Relaxed structures from a DFT study of Zn on Mo's site at the 1/2⟨111⟩ 71° mixed dislocation in Mo (Im-3m)

They can include metastable forms and reference structures, such as a clean host or a free molecule. Learned potentials proposed many of the starting structures, and made any amorphous part.

The defect in the dipole's cell (Mo608Zn), relaxed in PBEsol with the first 426 atoms held:
609
Lattice="37.2058 0 -0.4518 1.2365 31.0146 0.4354 0 0 8.1315" pbc="T T T"
Mo 36.503 13.11 -0.17
Mo 32.739 15.192 -0.154
Mo 25.064 1.937 -0.149
Mo 32.927 1.933 -0.083
Mo 28.993 4.07 -0.117
Mo 36.82 4.25 -0.085
Mo 21.181 4.267 -0.144
Mo 25.13 6.333 -0.12
Mo 32.86 6.316 -0.112
Mo 17.371 6.608 -0.111
Mo 28.992 8.49 -0.117
Mo 36.648 8.634 -0.127
Mo 21.357 8.67 -0.1
Mo 32.789 10.741 -0.128
Mo 25.204 10.775 -0.101
Mo 28.992 12.929 -0.115
Mo 21.506 13.174 -0.055
Mo 25.257 15.262 -0.067
Mo 13.905 9.036 0.001
Mo 17.725 11.089 -0.047
Mo 21.602 17.72 0.013
Mo 25.364 19.785 -0.009
Mo 10.41 11.468 0.111
Mo 25.914 24.302 0.098
Mo 22.092 26.64 0.133
Mo 6.924 9.01 0.228
Mo 2.95 15.581 0.2
Mo 26.207 28.594 0.22
Mo 22.271 30.952 0.219
Mo 3.434 6.584 0.337
Mo 3.089 11.046 0.273
Mo 30.236 26.26 0.323
Mo 30.23 30.675 0.32
Mo 3.693 2.279 0.429
Mo 7.634 4.643 0.438
Mo 34.261 28.602 0.422
Mo 38.205 30.953 0.424
Mo 34.562 24.32 0.545
Mo 11.747 2.535 0.604
Mo 19.779 2.158 0.719
Mo 15.888 4.507 0.737
Mo 11.963 6.821 0.708
Mo 35.222 15.301 0.719
Mo 35.098 19.82 0.652
Mo 31.366 21.813 0.748
Mo 27.685 1.873 0.775
Mo 35.569 2.031 0.842
Mo 31.592 4.093 0.797
Mo 23.794 4.17 0.767
Mo 27.705 6.286 0.785
Mo 35.445 6.386 0.794
Mo 19.969 6.503 0.786
Mo 31.546 8.502 0.784
Mo 23.896 8.584 0.795
Mo 16.336 8.886 0.841
Mo 27.727 10.72 0.792
Mo 35.31 10.815 0.764
Mo 20.198 10.967 0.831
Mo 31.505 12.939 0.774
Mo 23.987 13.062 0.827
Mo 27.742 15.172 0.808
Mo 31.481 17.376 0.753
Mo 27.792 19.628 0.838
Mo 20.321 15.509 0.894
Mo 24.059 17.587 0.887
Mo 24.305 22.133 0.948
Mo 9.275 9.206 1.041
Mo 12.848 11.391 0.952
Mo 1.182 26.657 0.961
Mo 5.542 11.198 1.137
Mo 1.664 17.777 1.082
Mo 28.678 24.198 1.081
Mo 24.753 26.512 1.052
Mo 20.862 28.861 1.069
Mo 24.936 30.825 1.146
Mo 6.079 6.699 1.244
Mo 1.978 8.735 1.219
Mo 1.771 13.242 1.159
Mo 28.894 28.484 1.185
Mo 2.253 4.361 1.279
Mo 32.871 30.719 1.268
Mo 2.436 0.066 1.365
Mo 6.379 2.417 1.367
Mo 33.007 26.376 1.351
Mo 36.948 28.74 1.36
Mo 10.405 4.759 1.465
Mo 37.551 19.973 1.516
Mo 37.207 24.435 1.452
Mo 18.37 0.067 1.57
Mo 22.428 2.039 1.639
Mo 14.434 2.425 1.569
Mo 37.691 15.438 1.589
Mo 33.953 17.482 1.607
Mo 33.717 22.009 1.561
Mo 30.302 1.872 1.702
Mo 26.396 4.1 1.68
Mo 34.199 4.157 1.712
Mo 18.549 4.379 1.656
Mo 30.28 6.28 1.691
Mo 22.553 6.41 1.687
Mo 14.726 6.717 1.691
Mo 26.442 8.519 1.693
Mo 34.1 8.553 1.686
Mo 18.83 8.77 1.719
Mo 30.258 10.707 1.687
Mo 22.694 10.862 1.719
Mo 26.483 12.975 1.71
Mo 34.012 13.005 1.66
Mo 30.241 15.144 1.683
Mo 30.231 19.551 1.678
Mo 15.277 11.234 1.798
Mo 19.039 13.299 1.776
Mo 22.786 15.382 1.77
Mo 26.517 17.452 1.752
Mo 22.916 19.93 1.836
Mo 26.736 21.983 1.788
Mo 11.562 9.219 1.891
Mo 23.269 24.411 1.9
Mo 7.973 11.368 1.982
Mo 4.231 13.387 2.03
Mo 27.464 26.366 2.005
Mo 23.527 28.731 1.992
Mo 0.83 6.478 2.149
Mo 4.482 8.855 2.097
Mo 0.609 10.919 2.105
Mo 27.591 30.718 2.084
Mo 1.02 2.149 2.216
Mo 4.919 4.491 2.198
Mo 8.834 6.815 2.218
Mo 31.571 28.487 2.169
Mo 35.532 30.827 2.206
Mo 9.07 2.532 2.331
Mo 31.807 24.203 2.282
Mo 35.722 26.528 2.302
Mo 36.159 22.164 2.403
Mo 17.114 2.289 2.507
Mo 13.177 4.653 2.495
Mo 36.503 13.11 2.54
Mo 36.41 17.632 2.47
Mo 32.668 19.651 2.517
Mo 25.064 1.937 2.562
Mo 32.927 1.933 2.628
Mo 28.993 4.07 2.593
Mo 36.82 4.25 2.625
Mo 21.181 4.267 2.567
Mo 25.13 6.333 2.59
Mo 32.86 6.316 2.599
Mo 17.371 6.608 2.6
Mo 28.992 8.49 2.594
Mo 36.648 8.634 2.584
Mo 21.357 8.67 2.61
Mo 32.789 10.741 2.583
Mo 25.204 10.775 2.61
Mo 28.992 12.929 2.596
Mo 32.739 15.192 2.556
Mo 25.257 15.262 2.644
Mo 28.991 17.365 2.607
Mo 29.079 21.8 2.609
Mo 13.905 9.036 2.712
Mo 17.725 11.089 2.663
Mo 21.506 13.174 2.656
Mo 21.602 17.72 2.723
Mo 25.364 19.785 2.702
Mo 2.414 28.87 2.735
Mo 10.41 11.467 2.822
Mo 25.915 24.302 2.808
Mo 22.092 26.64 2.843
Mo 6.924 9.01 2.939
Mo 2.95 15.581 2.911
Mo 26.207 28.594 2.931
Mo 22.271 30.952 2.93
Mo 3.434 6.584 3.047
Mo 3.089 11.046 2.983
Mo 30.236 26.26 3.034
Mo 30.23 30.675 3.031
Mo 3.693 2.279 3.139
Mo 7.634 4.643 3.148
Mo 34.261 28.602 3.132
Mo 38.205 30.953 3.135
Mo 11.747 2.535 3.315
Mo 34.562 24.32 3.256
Mo 19.779 2.158 3.43
Mo 15.888 4.507 3.448
Mo 11.963 6.821 3.419
Mo 35.222 15.301 3.429
Mo 35.098 19.82 3.363
Mo 27.685 1.873 3.485
Mo 31.592 4.093 3.508
Mo 23.794 4.17 3.477
Mo 27.705 6.286 3.495
Mo 35.445 6.386 3.505
Mo 19.969 6.503 3.497
Mo 31.546 8.502 3.495
Mo 23.896 8.584 3.505
Mo 27.727 10.72 3.502
Mo 35.31 10.815 3.475
Mo 20.198 10.967 3.542
Mo 31.505 12.939 3.485
Mo 23.987 13.062 3.537
Mo 27.742 15.172 3.518
Mo 31.481 17.376 3.464
Mo 27.792 19.628 3.548
Mo 31.366 21.813 3.458
Mo 35.569 2.031 3.553
Mo 16.336 8.886 3.552
Mo 20.321 15.509 3.605
Mo 24.059 17.587 3.598
Mo 12.848 11.391 3.662
Mo 24.305 22.133 3.658
Mo 1.182 26.657 3.671
Mo 9.274 9.205 3.752
Mo 5.542 11.198 3.848
Mo 1.664 17.777 3.792
Mo 28.677 24.197 3.791
Mo 24.753 26.512 3.762
Mo 20.862 28.861 3.78
Mo 1.978 8.735 3.929
Mo 1.771 13.242 3.869
Mo 28.894 28.484 3.895
Mo 24.936 30.825 3.857
Mo 2.253 4.361 3.99
Mo 6.079 6.699 3.954
Mo 32.871 30.719 3.978
Mo 2.436 0.066 4.075
Mo 6.379 2.417 4.078
Mo 33.007 26.376 4.062
Mo 36.948 28.74 4.071
Mo 10.405 4.759 4.176
Mo 37.551 19.973 4.227
Mo 37.207 24.435 4.163
Mo 18.37 0.067 4.28
Mo 22.428 2.039 4.349
Mo 14.434 2.425 4.279
Mo 37.691 15.438 4.299
Mo 33.953 17.482 4.318
Mo 33.717 22.009 4.271
Mo 30.302 1.872 4.413
Mo 26.396 4.1 4.39
Mo 34.199 4.157 4.423
Mo 18.549 4.379 4.367
Mo 30.28 6.28 4.402
Mo 22.553 6.41 4.398
Mo 14.726 6.717 4.402
Mo 26.442 8.519 4.404
Mo 34.1 8.553 4.396
Mo 18.83 8.77 4.429
Mo 30.258 10.707 4.397
Mo 22.694 10.862 4.429
Mo 26.483 12.975 4.42
Mo 34.012 13.005 4.37
Mo 30.241 15.144 4.393
Mo 30.231 19.551 4.388
Mo 15.277 11.234 4.509
Mo 19.039 13.299 4.487
Mo 22.786 15.382 4.48
Mo 26.517 17.452 4.462
Mo 22.916 19.93 4.547
Mo 26.736 21.983 4.498
Mo 11.562 9.219 4.602
Mo 23.269 24.411 4.61
Mo 7.973 11.368 4.693
Mo 4.231 13.387 4.741
Mo 27.464 26.366 4.715
Mo 23.527 28.731 4.703
Mo 4.482 8.855 4.808
Mo 0.609 10.919 4.816
Mo 27.591 30.718 4.794
Mo 1.02 2.149 4.926
Mo 4.919 4.491 4.909
Mo 0.83 6.478 4.86
Mo 8.834 6.815 4.928
Mo 31.571 28.487 4.879
Mo 35.532 30.827 4.917
Mo 9.07 2.532 5.041
Mo 31.806 24.204 4.992
Mo 35.722 26.528 5.012
Mo 36.159 22.164 5.113
Mo 17.114 2.289 5.218
Mo 13.177 4.653 5.205
Mo 36.41 17.632 5.18
Mo 32.668 19.651 5.228
Mo 25.064 1.937 5.272
Mo 32.927 1.933 5.338
Mo 28.993 4.07 5.304
Mo 36.82 4.25 5.336
Mo 21.181 4.267 5.277
Mo 25.13 6.333 5.301
Mo 32.86 6.316 5.309
Mo 17.371 6.608 5.31
Mo 28.992 8.49 5.304
Mo 36.648 8.634 5.294
Mo 21.357 8.67 5.321
Mo 32.788 10.741 5.293
Mo 25.204 10.775 5.32
Mo 28.992 12.929 5.307
Mo 36.503 13.11 5.251
Mo 32.739 15.192 5.267
Mo 28.991 17.365 5.318
Mo 29.079 21.8 5.319
Mo 13.905 9.036 5.422
Mo 17.725 11.089 5.374
Mo 21.506 13.174 5.366
Mo 25.257 15.262 5.354
Mo 21.602 17.721 5.434
Mo 25.364 19.785 5.412
Mo 2.414 28.87 5.445
Mo 10.41 11.467 5.532
Mo 25.914 24.302 5.519
Mo 6.924 9.01 5.649
Mo 2.95 15.581 5.621
Mo 22.092 26.64 5.554
Mo 26.207 28.594 5.641
Mo 22.271 30.952 5.64
Mo 3.089 11.046 5.694
Mo 30.235 26.26 5.744
Mo 30.23 30.675 5.741
Mo 3.693 2.279 5.85
Mo 3.434 6.584 5.758
Mo 34.261 28.602 5.843
Mo 38.205 30.953 5.845
Mo 7.634 4.642 5.859
Mo 11.747 2.535 6.025
Mo 34.561 24.32 5.966
Mo 19.779 2.158 6.14
Mo 11.963 6.821 6.129
Mo 35.222 15.301 6.14
Mo 35.098 19.82 6.073
Mo 27.685 1.873 6.196
Mo 31.592 4.093 6.218
Mo 23.794 4.17 6.188
Mo 15.888 4.507 6.158
Mo 27.705 6.286 6.206
Mo 35.445 6.386 6.215
Mo 19.969 6.503 6.207
Mo 31.546 8.502 6.205
Mo 23.896 8.584 6.216
Mo 27.727 10.72 6.213
Mo 35.31 10.815 6.185
Mo 31.505 12.939 6.195
Mo 23.987 13.062 6.248
Mo 27.742 15.172 6.229
Mo 31.481 17.376 6.174
Mo 31.366 21.813 6.169
Mo 35.569 2.031 6.263
Mo 16.336 8.886 6.262
Mo 20.198 10.967 6.252
Mo 20.321 15.509 6.315
Mo 24.059 17.587 6.308
Mo 27.792 19.628 6.259
Mo 12.848 11.39 6.373
Mo 24.305 22.133 6.369
Mo 1.182 26.657 6.382
Mo 9.274 9.206 6.463
Mo 1.664 17.777 6.503
Mo 28.677 24.197 6.502
Mo 24.753 26.512 6.473
Mo 20.862 28.861 6.49
Mo 1.978 8.735 6.64
Mo 5.542 11.198 6.558
Mo 1.771 13.242 6.58
Mo 28.894 28.484 6.606
Mo 24.936 30.826 6.567
Mo 2.253 4.361 6.7
Mo 6.079 6.699 6.665
Mo 32.871 30.719 6.689
Mo 2.436 0.066 6.786
Mo 6.379 2.417 6.789
Mo 33.007 26.376 6.772
Mo 36.948 28.74 6.781
Mo 10.405 4.758 6.887
Mo 37.551 19.973 6.937
Mo 37.207 24.435 6.873
Mo 18.37 0.067 6.991
Mo 14.434 2.425 6.99
Mo 37.691 15.438 7.009
Mo 33.953 17.482 7.028
Mo 33.717 22.009 6.981
Mo 30.302 1.872 7.124
Mo 22.428 2.039 7.06
Mo 26.396 4.1 7.101
Mo 34.199 4.157 7.134
Mo 18.549 4.379 7.078
Mo 30.28 6.28 7.113
Mo 22.553 6.41 7.109
Mo 14.726 6.717 7.113
Mo 26.442 8.519 7.115
Mo 34.1 8.553 7.107
Mo 18.83 8.77 7.14
Mo 30.258 10.707 7.108
Mo 22.694 10.862 7.14
Mo 26.483 12.975 7.131
Mo 34.012 13.005 7.081
Mo 30.241 15.144 7.104
Mo 30.231 19.551 7.098
Mo 15.277 11.234 7.22
Mo 19.039 13.299 7.198
Mo 22.786 15.382 7.191
Mo 26.517 17.452 7.172
Mo 26.736 21.983 7.208
Mo 11.562 9.219 7.313
Mo 22.916 19.93 7.257
Mo 23.269 24.411 7.32
Mo 7.973 11.368 7.404
Mo 27.464 26.366 7.425
Mo 23.527 28.731 7.413
Mo 4.482 8.855 7.519
Mo 0.609 10.919 7.527
Mo 4.231 13.387 7.452
Mo 27.591 30.718 7.504
Mo 1.02 2.149 7.637
Mo 4.919 4.491 7.62
Mo 0.83 6.478 7.571
Mo 8.834 6.815 7.639
Mo 31.571 28.487 7.589
Mo 35.532 30.827 7.627
Mo 31.807 24.204 7.702
Mo 35.722 26.528 7.722
Mo 9.07 2.532 7.752
Mo 36.159 22.164 7.823
Mo 17.114 2.289 7.929
Mo 13.177 4.653 7.916
Mo 36.41 17.632 7.89
Mo 32.668 19.651 7.938
Mo 28.991 17.365 8.028
Mo 29.078 21.8 8.029
Mo 2.414 28.87 8.156
Mo 14.124 13.567 0.038
Mo 17.855 15.637 0.019
Mo 10.4 15.876 0.106
Mo 21.809 22.249 0.071
Mo 6.689 13.538 0.183
Mo 7.77 0.299 0.522
Mo 15.706 0.195 0.643
Mo 16.582 13.431 0.902
Mo 5.073 28.986 0.947
Mo 9.16 13.644 1.036
Mo 12.898 15.85 0.981
Mo 16.652 17.959 0.962
Mo 9.137 18.08 1.011
Mo 20.442 20.052 0.958
Mo 5.335 20.206 1.024
Mo 12.925 20.276 0.987
Mo 1.455 22.284 1.022
Mo 16.745 22.434 0.99
Mo 9.068 22.515 0.992
Mo 20.671 24.515 1.003
Mo 5.2 24.631 0.995
Mo 12.95 24.754 0.991
Mo 16.843 26.847 1.021
Mo 9.05 26.924 0.988
Mo 12.955 29.14 1.013
Mo 5.42 15.719 1.071
Mo 10.411 0.343 1.468
Mo 19.134 17.845 1.843
Mo 11.65 13.655 1.893
Mo 7.904 15.829 1.944
Mo 15.383 15.76 1.854
Mo 11.65 18.089 1.904
Mo 15.438 20.242 1.89
Mo 7.852 20.277 1.916
Mo 19.28 22.349 1.891
Mo 3.998 22.385 1.914
Zn 11.65 22.528 1.906
Mo 7.78 24.703 1.9
Mo 15.512 24.686 1.909
Mo 3.822 26.768 1.874
Mo 19.459 26.751 1.932
Mo 11.648 26.948 1.905
Mo 7.717 29.083 1.873
Mo 15.575 29.079 1.935
Mo 4.139 17.909 1.959
Mo 5.108 0.193 2.293
Mo 13.05 0.3 2.415
Mo 14.124 13.568 2.748
Mo 17.855 15.638 2.728
Mo 10.4 15.878 2.817
Mo 6.633 18.016 2.839
Mo 14.158 18.043 2.793
Mo 2.827 20.1 2.845
Mo 17.944 20.159 2.781
Mo 10.372 20.289 2.825
Mo 21.812 22.249 2.781
Mo 6.542 22.464 2.817
Mo 14.227 22.497 2.818
Mo 2.606 24.541 2.801
Mo 18.084 24.608 2.812
Mo 10.346 24.76 2.819
Mo 6.446 26.86 2.787
Mo 14.244 26.917 2.823
Mo 10.34 29.142 2.796
Mo 6.687 13.535 2.893
Mo 18.212 28.979 2.859
Mo 7.77 0.3 3.232
Mo 15.704 0.192 3.353
Mo 16.581 13.434 3.612
Mo 9.16 13.642 3.746
Mo 12.899 15.848 3.692
Mo 16.653 17.958 3.673
Mo 9.137 18.081 3.725
Mo 20.444 20.052 3.668
Mo 5.334 20.205 3.735
Mo 12.896 20.33 3.688
Mo 1.459 22.283 3.732
Mo 16.745 22.435 3.705
Mo 9.134 22.516 3.693
Mo 20.672 24.515 3.713
Mo 5.199 24.631 3.705
Mo 12.916 24.697 3.691
Mo 16.845 26.848 3.732
Mo 9.051 26.925 3.702
Mo 5.072 28.987 3.657
Mo 12.956 29.142 3.724
Mo 5.419 15.718 3.781
Mo 10.41 0.341 4.179
Mo 11.649 13.656 4.604
Mo 15.384 15.757 4.566
Mo 19.134 17.847 4.555
Mo 11.652 18.09 4.616
Mo 15.435 20.241 4.602
Mo 7.852 20.278 4.63
Mo 19.286 22.349 4.602
Mo 3.995 22.385 4.625
Mo 11.649 22.528 4.646
Mo 7.78 24.699 4.613
Mo 15.511 24.687 4.622
Mo 3.824 26.768 4.585
Mo 19.458 26.751 4.643
Mo 11.65 26.948 4.618
Mo 7.714 29.087 4.585
Mo 15.576 29.08 4.647
Mo 7.902 15.825 4.656
Mo 4.14 17.909 4.67
Mo 5.111 0.19 5.003
Mo 13.05 0.303 5.124
Mo 17.857 15.636 5.438
Mo 14.124 13.565 5.457
Mo 10.398 15.878 5.525
Mo 6.633 18.015 5.548
Mo 14.152 18.055 5.496
Mo 17.946 20.161 5.489
Mo 10.382 20.307 5.525
Mo 21.809 22.249 5.491
Mo 6.556 22.465 5.519
Mo 14.203 22.498 5.519
Mo 2.604 24.542 5.51
Mo 18.085 24.606 5.521
Mo 10.359 24.741 5.521
Mo 6.446 26.862 5.495
Mo 14.236 26.906 5.525
Mo 10.339 29.143 5.505
Mo 6.689 13.537 5.603
Mo 2.825 20.099 5.555
Mo 18.215 28.98 5.568
Mo 7.77 0.301 5.944
Mo 15.704 0.192 6.064
Mo 16.581 13.433 6.323
Mo 12.9 15.85 6.404
Mo 16.651 17.958 6.385
Mo 9.144 18.092 6.44
Mo 20.444 20.051 6.381
Mo 5.333 20.208 6.447
Mo 12.915 20.294 6.417
Mo 1.459 22.284 6.443
Mo 16.731 22.435 6.42
Mo 9.092 22.515 6.423
Mo 20.673 24.517 6.425
Mo 5.199 24.63 6.417
Mo 12.937 24.735 6.421
Mo 16.843 26.849 6.445
Mo 9.058 26.913 6.417
Mo 5.07 28.987 6.369
Mo 12.956 29.141 6.436
Mo 9.16 13.641 6.458
Mo 5.418 15.717 6.493
Mo 10.411 0.341 6.889
Mo 11.65 13.656 7.313
Mo 15.385 15.755 7.274
Mo 19.133 17.845 7.264
Mo 11.647 18.09 7.322
Mo 15.438 20.244 7.308
Mo 7.855 20.275 7.335
Mo 19.283 22.349 7.31
Mo 3.992 22.384 7.333
Mo 11.649 22.529 7.296
Mo 7.781 24.704 7.318
Mo 15.512 24.683 7.328
Mo 3.823 26.767 7.294
Mo 11.646 26.948 7.324
Mo 7.716 29.085 7.293
Mo 7.903 15.827 7.364
Mo 4.14 17.91 7.379
Mo 19.458 26.751 7.353
Mo 15.578 29.083 7.355
Mo 5.11 0.19 7.715
Mo 13.05 0.301 7.836
Mo 14.158 18.045 8.211
Mo 17.946 20.159 8.201
Mo 6.542 22.466 8.235
Mo 14.16 22.499 8.249
Mo 2.605 24.54 8.223
Mo 18.086 24.608 8.233
Mo 10.38 24.705 8.25
Mo 6.445 26.861 8.207
Mo 14.243 26.918 8.239
Mo 10.339 29.144 8.217
Mo 6.632 18.015 8.26
Mo 2.826 20.1 8.267
Mo 10.402 20.344 8.255
Mo 18.213 28.98 8.281

The defect in the perfect supercell (Mo215Zn), relaxed in PBEsol with the first 36 atoms held:
216
Lattice="20.444 0 -0.9035 11.4997 19.9182 0 0 0 8.1315" pbc="T T T"
Mo 7.667 8.853 0
Mo 11.5 11.066 0
Mo 23 13.279 0
Mo 19.166 15.492 0
Mo 10.222 8.853 0.904
Mo 6.389 11.066 0.904
Mo 17.889 13.279 0.904
Mo 21.722 15.492 0.904
Mo 8.944 6.639 1.807
Mo 8.944 11.066 1.807
Mo 20.444 13.279 1.807
Mo 20.444 17.705 1.807
Mo 7.667 8.853 2.711
Mo 11.5 11.066 2.711
Mo 23 13.279 2.711
Mo 19.166 15.492 2.711
Mo 10.222 8.853 3.614
Mo 6.389 11.066 3.614
Mo 17.889 13.279 3.614
Mo 21.722 15.492 3.614
Mo 8.944 6.639 4.518
Mo 8.944 11.066 4.518
Mo 20.444 13.279 4.518
Mo 20.444 17.705 4.518
Mo 7.667 8.853 5.421
Mo 11.5 11.066 5.421
Mo 23 13.279 5.421
Mo 19.166 15.492 5.421
Mo 10.222 8.853 6.325
Mo 6.389 11.066 6.325
Mo 17.889 13.279 6.325
Mo 21.722 15.492 6.325
Mo 8.944 6.639 7.228
Mo 8.944 11.066 7.228
Mo 20.444 13.279 7.228
Mo 20.444 17.705 7.228
Mo 24.274 6.639 -0.903
Mo 7.665 0 0.001
Mo 15.332 0 0.002
Mo 3.833 2.214 -0.005
Mo 11.505 2.213 -0.002
Zn 19.166 2.213 0
Mo 7.666 4.426 0.001
Mo 15.333 4.428 0.001
Mo 11.5 6.639 0
Mo 19.167 6.638 0
Mo 15.335 8.85 0.002
Mo 22.999 8.851 -0.002
Mo 19.167 11.064 0
Mo 7.666 13.28 0.001
Mo 15.334 13.276 0
Mo 11.499 15.496 0.001
Mo 26.834 15.494 0.003
Mo 15.329 17.707 0
Mo 23 17.707 0
Mo 2.556 -0.001 0.903
Mo 10.223 0 0.903
Mo 6.384 2.213 0.905
Mo 14.055 2.213 0.909
Mo 2.557 4.427 0.903
Mo 10.224 4.426 0.903
Mo 17.874 4.45 0.917
Mo 6.388 6.638 0.904
Mo 14.059 6.637 0.904
Mo 21.721 6.639 0.906
Mo 17.89 8.848 0.903
Mo 14.054 11.069 0.904
Mo 21.722 11.065 0.903
Mo 10.222 13.281 0.903
Mo 25.555 13.278 0.904
Mo 14.053 15.495 0.902
Mo 29.388 15.497 0.904
Mo 10.221 17.707 0.904
Mo 17.889 17.706 0.904
Mo 25.558 17.706 0.904
Mo 29.375 19.897 0.917
Mo 5.107 0.002 1.807
Mo 12.78 0.001 1.809
Mo 20.423 0.035 1.786
Mo 1.303 2.214 1.819
Mo 8.949 2.213 1.807
Mo 16.647 2.213 1.787
Mo 5.106 4.425 1.807
Mo 12.78 4.425 1.808
Mo 20.426 4.394 1.786
Mo 16.612 6.639 1.808
Mo 20.445 8.85 1.807
Mo 5.111 8.852 1.807
Mo 12.777 8.854 1.808
Mo 16.611 11.064 1.808
Mo 24.278 11.067 1.807
Mo 12.777 13.279 1.808
Mo 16.61 15.493 1.806
Mo 24.277 15.493 1.807
Mo 12.777 17.705 1.81
Mo 28.11 17.707 1.808
Mo 7.668 0.001 2.711
Mo 15.332 0.002 2.713
Mo 3.83 2.214 2.711
Mo 11.5 2.213 2.71
Mo 19.162 2.212 2.739
Mo 7.668 4.425 2.711
Mo 15.333 4.424 2.714
Mo 22.997 4.429 2.712
Mo 3.831 6.639 2.71
Mo 11.502 6.639 2.711
Mo 19.169 6.639 2.712
Mo 15.332 8.854 2.714
Mo 22.999 8.851 2.71
Mo 19.167 11.063 2.71
Mo 7.666 13.28 2.711
Mo 15.332 13.281 2.71
Mo 11.499 15.497 2.712
Mo 26.832 15.491 2.714
Mo 15.331 17.706 2.71
Mo 23.002 17.706 2.711
Mo 2.553 -0.001 3.615
Mo 10.221 -0.001 3.613
Mo 17.887 -0.001 3.62
Mo 6.391 2.213 3.615
Mo 14.07 2.213 3.612
Mo 10.221 4.428 3.613
Mo 17.888 4.428 3.617
Mo 6.388 6.638 3.615
Mo 14.06 6.639 3.613
Mo 21.716 6.628 3.609
Mo 17.888 8.849 3.613
Mo 14.057 11.066 3.616
Mo 21.722 11.067 3.612
Mo 10.221 13.282 3.615
Mo 25.556 13.281 3.614
Mo 14.054 15.492 3.613
Mo 29.386 15.496 3.612
Mo 10.223 17.706 3.617
Mo 17.887 17.706 3.615
Mo 25.559 17.706 3.613
Mo 5.108 0.004 4.515
Mo 12.779 0.004 4.52
Mo 1.281 2.213 4.519
Mo 8.944 2.213 4.518
Mo 16.607 2.214 4.516
Mo 5.109 4.423 4.515
Mo 12.781 4.423 4.52
Mo 20.446 4.428 4.512
Mo 16.619 6.626 4.522
Mo 24.274 6.639 4.519
Mo 20.446 8.849 4.52
Mo 5.112 8.853 4.515
Mo 12.776 8.853 4.52
Mo 16.612 11.067 4.519
Mo 24.276 11.064 4.518
Mo 12.777 13.278 4.516
Mo 16.613 15.492 4.515
Mo 24.276 15.492 4.52
Mo 12.769 17.719 4.513
Mo 28.116 17.717 4.523
Mo 0.001 -0.002 5.418
Mo 7.667 -0.001 5.422
Mo 3.819 2.214 5.424
Mo 11.497 2.213 5.42
Mo 19.17 2.215 5.393
Mo 7.667 4.427 5.422
Mo 15.335 4.428 5.42
Mo 11.501 6.638 5.421
Mo 19.166 6.639 5.419
Mo 15.334 8.852 5.422
Mo 23 8.854 5.418
Mo 19.168 11.063 5.42
Mo 7.667 13.278 5.423
Mo 15.332 13.279 5.42
Mo 11.5 15.496 5.423
Mo 26.834 15.494 5.422
Mo 15.328 17.706 5.422
Mo 23.001 17.707 5.421
Mo 30.664 17.706 5.42
Mo 26.835 19.916 5.42
Mo 2.556 0.003 6.322
Mo 10.22 0.002 6.324
Mo 17.907 0.033 6.346
Mo 6.388 2.213 6.325
Mo 14.058 2.213 6.325
Mo 21.686 2.214 6.345
Mo 2.557 4.425 6.322
Mo 10.221 4.425 6.324
Mo 17.909 4.392 6.346
Mo 6.387 6.639 6.324
Mo 14.057 6.639 6.325
Mo 21.723 6.638 6.324
Mo 17.889 8.848 6.324
Mo 14.056 11.064 6.325
Mo 21.722 11.065 6.324
Mo 10.222 13.282 6.325
Mo 25.555 13.278 6.325
Mo 14.057 15.491 6.322
Mo 29.388 15.495 6.325
Mo 17.886 17.706 6.324
Mo 25.557 17.706 6.326
Mo 5.109 0.001 7.227
Mo 12.782 0.001 7.229
Mo 8.94 2.213 7.229
Mo 16.586 2.213 7.217
Mo 5.109 4.425 7.227
Mo 12.782 4.425 7.229
Mo 20.458 4.448 7.216
Mo 16.611 6.64 7.226
Mo 20.445 8.848 7.228
Mo 5.112 8.852 7.228
Mo 12.779 8.852 7.229
Mo 16.611 11.066 7.228
Mo 24.278 11.067 7.228
Mo 12.778 13.281 7.228
Mo 16.611 15.49 7.228
Mo 24.278 15.493 7.229
Mo 12.777 17.706 7.227
Mo 28.112 17.706 7.226
Mo 11.514 19.894 8.119
